Relaxed structures from a DFT study of these cases:
- an In vacancy near the interface of amorphous HfO2 on amorphous In3GaZn2O8
- an In vacancy with added H near the interface of amorphous HfO2 on amorphous In3GaZn2O8

They can include metastable forms and reference structures, such as a clean host or a free molecule. Learned potentials proposed many of the starting structures, and made any amorphous part.

A periodic cell (Ga10Hf40In29O160Zn20, charge -1), relaxed in r2SCAN:
259
Lattice="11 0 0 0 11 0 0 0 26.6804" pbc="T T T"
In 1.724 9.231 0.249
O 4.349 5.726 0.324
O 5.072 0 0.497
Ga 0.833 4.071 0.744
O 3.474 8.248 0.718
O 10.506 5.386 0.919
In 9.619 1.819 0.963
Zn 5.109 1.863 1.081
O 0.4 7.777 1.128
O 7.001 5.275 1.433
Zn 6.898 7.357 1.405
O 7.4 9.659 1.482
O 8.842 7.329 1.569
In 9.593 9.383 1.793
In 1.902 0.942 1.931
O 0.596 2.594 1.919
In 4.878 9.497 1.941
O 0.687 10.217 1.869
O 1.939 5.048 1.97
In 3.653 6.498 2.1
Zn 7.223 0.402 2.332
In 8.883 5.252 2.348
O 3.587 2.142 2.395
Ga 0.725 6.444 2.408
O 9.226 0.396 2.505
O 6.439 2.259 2.535
Zn 5.94 4.102 2.497
O 5.388 7.599 2.75
O 9.142 3.183 2.751
O 3.128 10.402 2.892
Zn 3.024 3.78 3.251
O 2.109 7.34 3.284
O 4.588 5.013 3.461
O 5.775 10.686 3.554
O 10.498 5.918 3.671
In 1.509 9.256 3.651
Zn 4.23 0.839 3.829
O 10.242 9.068 3.869
Zn 7.778 2.422 4.011
In 10.991 3.335 3.993
O 7.863 5.611 4.225
O 0.652 1.237 4.28
In 9.924 0.077 4.569
In 5.763 6.587 4.647
In 9.252 7.356 4.705
O 1.868 3.911 4.754
O 7.292 8.088 4.903
O 7.998 0.675 4.99
In 6.627 9.936 5.346
O 3.492 1.334 5.482
O 9.721 3.593 5.599
O 3.817 6.912 5.647
O 6.995 3.073 5.698
O 1.824 9.381 5.686
Ga 8.023 4.636 5.845
In 1.532 1.092 6.22
In 2.653 5.209 6.182
O 6.264 5.492 6.338
O 4.718 9.694 6.319
Ga 3.302 8.488 6.441
O 9.929 7.976 6.565
O 10.657 10.986 6.573
Ga 4.23 0.394 6.91
Zn 5.45 3.579 6.948
In 7.574 1.438 7.029
Zn 0.406 9.155 7.066
O 7.374 10.368 7.246
O 0.941 5.481 7.274
O 8.828 5.356 7.362
O 5.505 1.569 7.453
In 10.521 3.953 7.627
O 3.791 4.299 7.621
O 2.696 0.263 7.888
O 0.846 2.267 7.871
Ga 9.079 7.091 7.907
O 9.076 2.324 8.09
Zn 6.261 6.121 8.116
O 2.591 8.175 8.109
In 10.334 0.592 8.582
Zn 1.325 6.754 8.629
O 7.48 7.595 8.69
O 6.382 4.062 8.755
O 0.493 9.722 8.994
In 6.936 9.661 9.128
O 10.363 7.082 9.249
Zn 2.15 2.011 9.284
Zn 5.368 1.27 9.479
In 2.686 9.753 9.6
O 4.869 10.351 9.616
O 7.242 1.271 9.702
In 4.466 4.505 9.682
O 5.191 6.415 9.696
O 8.974 10.094 9.703
In 8.032 3.409 9.775
O 10.034 4.299 9.768
O 3.997 2.5 9.874
Ga 10.31 8.818 10.219
O 1.99 6.295 10.417
O 10.397 1.244 10.519
O 2.264 0.571 10.653
Ga 9.758 5.953 10.79
O 1.379 7.599 10.809
In 6.766 7.045 10.984
O 1.68 3.143 11.099
O 7.952 5.31 11.139
In 8.471 0.638 11.242
O 6.564 9.111 11.171
O 9.089 7.702 11.311
In 10.646 3.083 11.602
Ga 5.002 10.028 11.646
O 3.284 9.32 11.723
Zn 0.737 0.352 11.771
O 8.526 2.754 11.789
In 3.515 1.946 11.891
O 4.045 4.242 11.948
O 10.977 9.557 11.918
In 2.024 4.953 12.084
O 5.386 0.859 12.214
O 10.799 5.264 12.202
O 5.546 6.792 12.681
In 1.626 8.358 12.774
Zn 8.079 4.306 12.912
O 8.16 10.722 13.028
O 10.865 1.483 13.114
In 9.25 8.804 13.096
Ga 5.009 5.164 13.216
O 2.287 6.468 13.53
O 2.641 1.06 13.577
O 6.377 4.044 13.723
O 5.211 9.842 13.705
O 1.219 3.926 13.911
O 10.814 7.599 13.895
Zn 5.945 8.048 14.062
Hf 6.373 0.411 14.194
O 7.828 7.96 14.259
Zn 3.384 10.405 14.33
O 9.223 4.739 14.419
Hf 0.102 5.694 14.395
Zn 9.776 0.733 14.628
Hf 1.188 2.069 14.67
O 2.305 8.779 14.784
O 4.351 5.283 14.98
O 5.233 1.923 15.073
O 8.083 0.462 15.38
Hf 3.155 6.944 15.421
O 0.478 10.958 15.369
O 10.406 2.456 15.618
Zn 8.367 6.737 15.558
Hf 5.855 3.905 15.715
O 4.92 7.955 15.723
O 1.557 5.82 15.994
O 2.461 2.417 16.219
O 5.873 10.771 16.187
O 6.999 5.458 16.342
O 10.076 6.007 16.283
O 3.118 10.774 16.3
O 7.522 2.826 16.361
Hf 9.274 3.923 16.39
Hf 1.377 9.757 16.633
Hf 4.365 1.241 16.832
O 7.642 7.923 17.1
Hf 5.828 8.946 17.216
Hf 7.802 0.935 17.302
O 4.714 3.409 17.311
O 2.532 7.827 17.367
O 10.826 8.321 17.391
O 0.115 4.093 17.614
O 9.491 10.686 17.647
Hf 0.66 6.454 17.718
Hf 1.996 3.332 17.906
O 8.631 4.653 18.209
O 5.957 1.29 18.313
O 9.236 2.062 18.279
Hf 7.095 6.032 18.323
Hf 9.049 8.818 18.334
O 5.31 7.396 18.451
O 4.5 9.909 18.547
O 7.245 10.044 18.538
O 1.304 10.678 18.47
O 3.369 1.919 18.67
O 2.193 5.162 18.777
O 0.896 2.132 19.133
Hf 10.489 0.556 19.227
O 5.982 4.834 19.333
Hf 3.585 8.147 19.332
Hf 5.243 3.02 19.417
Hf 10.036 3.665 19.432
O 10.677 5.857 19.529
O 8.36 7.185 19.499
O 1.454 7.703 19.754
O 10.01 9.492 20.007
Hf 5.926 10.725 20.044
Hf 2.511 0.668 20.059
O 6.817 2.442 20.505
O 4.518 1.046 20.721
O 9.826 1.926 20.721
O 8.709 4.496 20.738
Hf 1.52 5.766 20.665
O 3.613 6.615 20.681
O 2.729 9.692 20.724
O 5.131 9.076 20.948
O 0.655 0.176 21.004
O 4.287 3.701 21.129
O 0.475 3.983 21.058
Hf 9.293 6.341 21.143
Hf 0.707 9.072 21.194
O 7.362 10.697 21.398
O 2.304 1.923 21.7
O 0.093 6.971 21.91
Hf 7.481 3.479 21.994
Hf 0.324 2.134 22.072
O 8.031 7.615 22.098
Hf 4.399 5.495 22.202
O 6.411 5.206 22.381
Hf 4.145 2.151 22.631
O 2.261 5.624 22.555
Hf 3.917 9.129 22.572
Hf 8.206 9.531 22.664
O 1.964 8.556 22.823
O 10.221 9.402 22.802
O 4.185 0.031 23.108
O 8.852 5.364 23.094
O 6.183 2.358 23.256
O 8.888 2.609 23.283
O 4.808 7.361 23.286
O 4.039 4.054 23.618
O 0.609 0.661 23.726
O 0.43 3.239 23.817
Hf 7.256 6.59 23.802
Hf 1.345 6.864 23.826
O 7.269 8.652 24.271
O 8.615 10.92 24.258
O 3.21 1.84 24.549
Hf 9.723 4.198 24.542
Hf 7.521 1.706 24.678
Hf 10.503 10.248 24.692
O 6.133 0.184 24.91
O 10.929 5.899 24.914
O 3.747 9.196 24.859
O 5.761 5.78 25
O 2.799 6.301 25.061
Hf 4.126 0.119 25.243
O 0.575 8.496 25.24
Hf 1.171 1.893 25.262
O 8.05 3.506 25.502
O 8.396 6.272 25.499
Hf 3.867 4.299 25.589
Hf 4.486 7.372 25.579
Hf 7.273 9.896 26.081
O 10.839 0.571 26.201
O 10.601 3.12 26.207
O 9.283 9.151 26.226
O 5.302 3.123 26.334
O 2.175 3.498 26.287
Zn 6.755 4.674 26.308
Hf 10.023 7.107 26.358
O 2.384 0.297 26.491
O 7.927 0.958 26.64
O 6.037 8.283 26.564

A periodic cell (Ga10Hf40In29O160Zn20, charge -2, net moment 1 μB), relaxed in r2SCAN:
259
Lattice="11 0 0 0 11 0 0 0 26.6804" pbc="T T T"
O 4.34 5.734 0.313
In 1.717 9.249 0.253
O 5.063 0.008 0.497
Ga 0.827 4.079 0.743
O 3.465 8.255 0.706
O 10.498 5.394 0.915
In 9.613 1.832 0.962
Zn 5.084 1.869 1.088
O 0.385 7.792 1.123
O 7 5.284 1.417
Zn 6.889 7.367 1.403
O 7.402 9.668 1.471
O 8.833 7.335 1.559
In 9.585 9.389 1.798
O 0.57 2.604 1.906
In 4.864 9.501 1.939
O 0.676 10.229 1.869
In 1.878 0.961 1.973
O 1.926 5.045 1.979
In 3.645 6.492 2.095
Zn 7.221 0.409 2.326
In 8.871 5.261 2.35
O 3.57 2.161 2.403
Ga 0.714 6.45 2.399
O 9.224 0.408 2.499
O 6.433 2.261 2.531
Zn 5.941 4.102 2.471
O 5.375 7.599 2.733
O 9.127 3.192 2.76
O 3.119 10.408 2.887
Zn 3.021 3.788 3.312
O 2.103 7.35 3.251
O 4.591 5.006 3.433
O 5.773 10.693 3.535
In 1.498 9.257 3.645
O 10.484 5.936 3.666
Zn 4.232 0.842 3.82
O 10.226 9.086 3.87
Zn 7.758 2.425 4.025
In 10.974 3.363 3.999
O 7.845 5.599 4.223
O 0.679 1.274 4.269
In 9.943 0.115 4.561
In 5.747 6.572 4.644
In 9.235 7.364 4.71
O 1.835 3.938 4.785
O 7.275 8.085 4.838
O 7.998 0.672 4.987
In 6.632 9.927 5.329
O 3.489 1.364 5.459
O 9.707 3.626 5.61
O 3.805 6.874 5.593
O 6.993 3.059 5.723
O 1.799 9.29 5.665
Ga 7.997 4.643 5.86
O 4.703 9.67 6.229
In 1.544 1.217 6.263
In 2.587 5.25 6.258
O 6.256 5.495 6.346
Ga 3.299 8.444 6.409
O 10.681 0.088 6.548
O 9.877 8.02 6.557
Ga 4.205 0.356 6.854
Zn 5.428 3.539 6.932
Zn 0.37 9.184 7.001
In 7.568 1.402 7.052
O 7.372 10.331 7.233
O 5.489 1.505 7.436
O 8.793 5.389 7.376
O 0.91 5.588 7.36
In 10.493 4.04 7.629
O 3.753 4.178 7.55
O 2.673 0.162 7.797
O 0.873 2.396 7.916
Ga 9.123 7.118 7.943
O 9.06 2.317 8.108
Zn 6.314 6.115 8.131
O 2.686 8.058 8.082
In 10.38 0.633 8.595
O 7.512 7.61 8.706
O 6.338 4.026 8.755
O 0.475 9.797 8.867
Zn 1.523 6.657 9.001
In 6.994 9.685 9.153
Zn 2.057 3.003 9.319
O 10.39 7.031 9.279
Zn 5.264 1.242 9.437
In 2.613 9.689 9.441
O 7.173 1.136 9.677
In 4.399 4.576 9.668
O 5.259 6.444 9.705
O 9.047 10.057 9.731
O 4.796 10.29 9.685
In 7.988 3.375 9.771
O 10.006 4.253 9.785
O 3.922 2.492 9.893
O 2.325 5.085 9.895
Ga 10.515 8.792 10.25
O 10.427 1.24 10.547
O 1.404 8.023 10.592
Ga 9.737 5.94 10.772
O 2.423 0.188 10.961
In 6.81 7.061 10.993
O 7.949 5.283 11.15
In 8.488 0.577 11.217
O 6.591 9.132 11.194
O 1.629 2.871 11.289
O 9.107 7.68 11.319
Ga 5.049 10.082 11.648
In 10.576 3.074 11.655
Zn 0.734 0.397 11.834
O 8.46 2.704 11.764
In 3.563 1.944 11.928
O 4.067 4.159 12.029
In 2.055 4.891 11.981
O 10.869 9.656 12.029
O 10.867 5.257 12.132
O 5.419 0.879 12.245
O 3.297 9.555 12.171
O 5.53 6.788 12.667
In 1.514 8.319 12.679
Zn 8.057 4.284 12.901
O 8.128 10.75 13.04
In 9.201 8.813 13.079
O 10.824 1.51 13.166
Ga 5.007 5.157 13.228
O 2.287 6.457 13.422
O 2.677 1.116 13.635
O 5.317 9.842 13.749
O 6.391 4.062 13.759
O 10.78 7.553 13.837
O 1.237 3.934 13.904
Zn 5.943 8.024 14.066
Hf 6.405 0.426 14.199
Zn 3.359 10.34 14.183
O 7.823 7.927 14.256
O 9.262 4.679 14.372
Hf 0.114 5.667 14.35
Zn 9.796 0.732 14.671
Hf 1.21 2.089 14.666
O 2.235 8.738 14.767
O 4.346 5.293 14.987
O 5.236 1.94 15.1
O 8.107 0.451 15.405
Hf 3.137 6.958 15.374
O 0.494 10.967 15.382
Zn 8.384 6.745 15.568
O 10.431 2.457 15.665
Hf 5.844 3.91 15.732
O 4.9 7.963 15.725
O 1.553 5.839 15.955
O 2.465 2.41 16.239
O 3.153 10.739 16.244
O 5.907 10.798 16.227
O 7.005 5.465 16.343
O 10.075 5.988 16.251
O 7.522 2.83 16.37
Hf 9.284 3.917 16.378
Hf 1.414 9.755 16.599
Hf 4.357 1.226 16.82
O 7.643 7.935 17.096
Hf 5.825 8.955 17.205
Hf 7.794 0.934 17.31
O 4.694 3.427 17.332
O 2.54 7.81 17.366
O 10.823 8.308 17.383
O 0.133 4.114 17.62
Hf 0.659 6.445 17.692
O 9.491 10.689 17.655
Hf 2.015 3.335 17.915
O 8.643 4.661 18.203
O 5.952 1.298 18.326
O 9.242 2.066 18.285
Hf 7.098 6.035 18.319
Hf 9.058 8.821 18.33
O 5.318 7.405 18.453
O 4.495 9.912 18.549
O 1.322 10.677 18.463
O 7.246 10.042 18.55
O 3.374 1.911 18.674
O 2.2 5.178 18.771
O 0.902 2.137 19.131
Hf 10.502 0.559 19.217
O 5.994 4.836 19.334
Hf 3.58 8.144 19.309
Hf 5.242 3.021 19.414
Hf 10.042 3.669 19.423
O 10.68 5.868 19.526
O 8.361 7.189 19.496
O 1.455 7.712 19.756
O 10.015 9.492 20.007
Hf 5.934 10.731 20.045
Hf 2.519 0.66 20.054
O 6.82 2.453 20.509
O 4.524 1.051 20.727
O 9.838 1.926 20.719
O 8.718 4.498 20.737
Hf 1.52 5.775 20.654
O 3.616 6.624 20.675
O 2.74 9.688 20.725
O 0.664 0.176 21.001
O 5.152 9.091 20.963
O 4.282 3.709 21.125
O 0.483 3.989 21.051
Hf 9.295 6.346 21.134
Hf 0.712 9.076 21.19
O 7.375 10.719 21.398
O 2.308 1.925 21.696
O 0.091 6.978 21.91
Hf 7.482 3.491 21.992
Hf 0.332 2.139 22.064
O 8.033 7.622 22.092
Hf 4.395 5.503 22.195
O 6.407 5.216 22.374
O 2.26 5.635 22.547
Hf 4.145 2.157 22.627
Hf 3.92 9.138 22.567
Hf 8.208 9.539 22.655
O 1.965 8.563 22.822
O 10.221 9.409 22.8
O 4.179 0.041 23.11
O 8.846 5.37 23.091
O 6.181 2.369 23.256
O 8.886 2.615 23.279
O 4.807 7.367 23.284
O 4.036 4.062 23.613
O 0.611 0.668 23.725
O 0.429 3.245 23.811
Hf 7.25 6.601 23.795
Hf 1.34 6.873 23.819
O 7.264 8.664 24.259
O 8.611 10.926 24.253
Hf 9.723 4.202 24.533
O 3.209 1.852 24.55
Hf 7.52 1.712 24.673
Hf 10.501 10.254 24.689
O 6.128 0.195 24.909
O 10.922 5.908 24.908
O 3.746 9.205 24.854
O 5.756 5.786 24.994
O 2.793 6.306 25.052
Hf 4.119 0.128 25.245
O 0.574 8.506 25.237
Hf 1.167 1.897 25.265
O 8.046 3.515 25.493
O 8.387 6.289 25.491
Hf 3.861 4.304 25.583
Hf 4.479 7.38 25.575
Hf 7.27 9.903 26.074
O 10.831 0.578 26.196
O 10.594 3.128 26.198
O 9.278 9.158 26.217
O 5.293 3.132 26.341
O 2.165 3.513 26.279
Zn 6.751 4.681 26.297
Hf 10.015 7.117 26.353
O 2.376 0.313 26.493
O 7.925 0.969 26.632
O 6.034 8.291 26.553

A periodic cell (Ga10Hf40In29O160Zn20, charge +2, net moment 3 μB), relaxed in r2SCAN:
259
Lattice="11 0 0 0 11 0 0 0 26.6804" pbc="T T T"
In 1.713 9.231 0.242
O 4.343 5.734 0.338
O 5.05 0.016 0.511
Ga 0.825 4.076 0.742
O 3.462 8.254 0.738
O 10.503 5.394 0.936
In 9.623 1.819 0.956
Zn 5.057 1.883 1.06
O 0.396 7.786 1.144
O 6.983 5.29 1.437
Zn 6.887 7.37 1.406
O 7.386 9.645 1.479
O 8.834 7.337 1.585
In 9.573 9.398 1.79
In 1.895 0.95 1.884
O 0.574 2.597 1.921
In 4.864 9.502 1.942
O 0.661 10.235 1.87
O 1.932 5.057 1.976
In 3.642 6.513 2.113
Zn 7.18 0.429 2.205
In 8.865 5.263 2.338
O 3.558 2.155 2.393
Ga 0.708 6.443 2.414
O 9.186 0.413 2.517
O 6.39 2.268 2.52
Zn 5.895 4.116 2.461
O 9.111 3.195 2.78
O 5.384 7.609 2.782
O 3.111 10.419 2.891
Zn 2.99 3.792 3.234
O 2.088 7.33 3.333
O 4.571 5.014 3.495
In 1.491 9.264 3.619
O 5.768 10.706 3.552
O 10.485 5.912 3.688
Zn 4.213 0.856 3.805
O 10.223 9.079 3.885
Zn 7.726 2.356 3.957
In 10.946 3.362 3.972
O 7.865 5.646 4.237
O 0.595 1.283 4.311
In 9.905 0.085 4.56
O 1.822 3.904 4.744
In 5.767 6.575 4.658
In 9.245 7.375 4.707
O 7.985 0.663 5.033
O 7.279 8.07 5.042
In 6.602 9.944 5.329
O 3.482 1.391 5.475
O 9.733 3.649 5.648
O 6.992 3.061 5.658
O 3.81 6.931 5.668
O 1.832 9.486 5.663
Ga 8.059 4.61 5.792
In 2.546 5.276 6.094
In 1.506 1.144 6.198
O 6.259 5.418 6.343
Ga 3.278 8.53 6.369
O 4.687 9.75 6.363
O 10.638 0.002 6.602
O 10.031 7.935 6.576
Zn 5.343 3.599 6.68
Ga 4.241 0.48 6.884
In 7.557 1.448 7.014
Zn 0.441 9.181 7.059
O 0.895 5.495 7.316
O 7.283 10.389 7.285
O 3.727 4.236 7.445
O 8.748 5.362 7.442
O 5.496 1.675 7.473
In 10.498 3.944 7.657
O 2.71 0.385 7.92
O 0.805 2.254 7.922
Ga 9.305 7.059 7.962
O 2.479 8.199 8.04
O 8.998 2.38 8.131
Zn 6.758 5.969 8.088
In 10.284 0.65 8.575
O 4.918 7.341 8.649
Zn 1.522 6.59 8.762
O 7.678 7.522 8.771
O 0.493 9.775 9.025
In 6.936 9.512 9.093
O 6.2 4.455 9.154
Zn 2.112 1.997 9.326
O 10.582 7.118 9.389
In 2.692 9.828 9.4
Zn 5.357 1.237 9.465
In 4.135 4.433 9.514
O 4.852 10.326 9.62
O 8.914 10.13 9.709
O 7.194 1.434 9.78
O 9.977 4.306 9.797
O 3.944 2.41 9.898
In 7.931 3.477 9.855
O 4.719 7.249 9.853
O 2.593 5.709 10.094
Ga 10.27 8.926 10.216
O 10.402 1.194 10.555
O 2.358 0.444 10.822
Ga 9.806 5.956 10.802
O 1.652 2.953 11.109
O 6.498 9.051 11.118
In 8.42 0.664 11.257
O 8.035 5.367 11.28
O 9.207 7.77 11.382
O 3.135 9.248 11.513
In 10.627 3.056 11.65
Ga 4.963 10.009 11.613
In 7.144 7.183 11.661
O 8.528 2.754 11.822
Zn 0.734 0.36 11.852
O 0.101 9.495 11.888
In 3.623 1.983 12
O 4.035 4.117 12.029
In 2.067 4.905 11.975
O 10.939 5.327 12.13
O 5.409 0.811 12.201
O 5.336 6.803 12.624
In 1.609 8.377 12.863
Zn 8.089 4.241 12.991
O 8.135 10.627 13.001
O 10.817 1.452 13.155
Ga 4.954 5.138 13.235
In 9.341 8.888 13.214
O 2.255 6.47 13.435
O 2.634 1.012 13.572
O 5.126 9.786 13.608
O 6.37 4.093 13.729
O 1.219 3.885 13.838
O 10.818 7.63 13.938
O 7.742 7.67 13.872
Zn 5.826 8.013 14.1
Hf 6.338 0.374 14.217
O 9.325 4.664 14.374
Hf 0.146 5.664 14.374
Zn 3.396 10.422 14.434
Hf 1.198 2.054 14.679
Zn 9.79 0.728 14.759
O 2.355 8.767 14.771
O 5.243 1.917 15.041
O 4.323 5.28 14.993
O 0.476 10.88 15.337
O 8.048 0.429 15.376
Zn 8.328 6.744 15.496
Hf 3.149 6.941 15.453
O 10.45 2.426 15.663
Hf 5.865 3.904 15.729
O 4.916 7.931 15.752
O 1.546 5.796 15.949
O 5.773 10.706 16.093
O 2.472 2.436 16.199
O 10.061 6.016 16.221
O 7.544 2.828 16.321
O 7.003 5.471 16.309
O 3.07 10.791 16.338
Hf 9.301 3.931 16.398
Hf 1.354 9.733 16.697
Hf 4.349 1.25 16.834
O 7.676 7.976 16.972
Hf 5.832 8.954 17.241
Hf 7.82 0.968 17.322
O 4.719 3.398 17.296
O 2.506 7.815 17.325
O 10.818 8.31 17.385
O 0.115 4.12 17.599
O 9.497 10.708 17.637
Hf 0.647 6.434 17.71
Hf 1.994 3.335 17.908
O 8.639 4.672 18.179
O 5.96 1.281 18.269
O 9.229 2.088 18.273
Hf 7.093 6.033 18.31
Hf 9.048 8.829 18.32
O 5.335 7.398 18.445
O 4.501 9.911 18.534
O 7.237 10.049 18.505
O 1.285 10.679 18.48
O 3.366 1.912 18.656
O 2.185 5.168 18.751
O 0.886 2.142 19.117
Hf 10.479 0.57 19.246
O 6 4.818 19.298
Hf 5.247 3.013 19.426
Hf 10.038 3.689 19.442
Hf 3.612 8.153 19.39
O 10.673 5.877 19.511
O 8.345 7.205 19.457
O 1.483 7.715 19.745
O 10.012 9.499 19.986
Hf 5.91 10.717 20.047
Hf 2.505 0.681 20.074
O 6.827 2.426 20.483
O 4.517 1.046 20.709
O 9.819 1.951 20.717
O 8.688 4.519 20.714
Hf 1.523 5.779 20.665
O 3.626 6.588 20.67
O 2.719 9.709 20.73
O 5.094 9.055 20.92
O 0.642 0.19 21.005
O 0.473 3.998 21.041
O 4.307 3.7 21.129
Hf 9.281 6.361 21.139
Hf 0.702 9.079 21.196
O 7.348 10.675 21.383
O 2.3 1.938 21.698
O 0.092 6.982 21.888
Hf 7.485 3.471 21.983
Hf 0.318 2.147 22.081
O 8.014 7.622 22.082
Hf 4.402 5.494 22.224
O 6.415 5.196 22.385
O 2.258 5.634 22.55
Hf 4.145 2.155 22.642
Hf 3.903 9.133 22.593
Hf 8.201 9.532 22.668
O 1.957 8.561 22.823
O 10.214 9.407 22.794
O 4.191 0.035 23.107
O 8.864 5.378 23.078
O 6.185 2.354 23.245
O 8.883 2.617 23.281
O 4.801 7.367 23.281
O 4.031 4.051 23.623
O 0.597 0.672 23.718
O 0.427 3.255 23.814
Hf 7.258 6.584 23.8
Hf 1.341 6.864 23.833
O 7.272 8.643 24.272
O 8.606 10.921 24.265
O 3.203 1.838 24.55
Hf 9.712 4.212 24.545
Hf 7.513 1.711 24.682
Hf 10.5 10.255 24.689
O 6.128 0.185 24.92
O 10.93 5.903 24.924
O 3.735 9.197 24.86
O 5.754 5.79 25
O 2.795 6.299 25.064
Hf 4.121 0.121 25.246
O 0.567 8.498 25.24
Hf 1.162 1.905 25.253
O 8.044 3.504 25.506
O 8.402 6.255 25.498
Hf 3.854 4.309 25.596
Hf 4.48 7.373 25.585
Hf 7.272 9.883 26.067
O 10.832 0.582 26.196
O 10.595 3.133 26.206
O 9.281 9.152 26.23
O 5.299 3.14 26.331
O 2.175 3.489 26.303
Zn 6.756 4.685 26.305
Hf 10.021 7.112 26.363
O 2.371 0.292 26.485
O 6.024 8.29 26.565
O 7.911 0.955 26.664
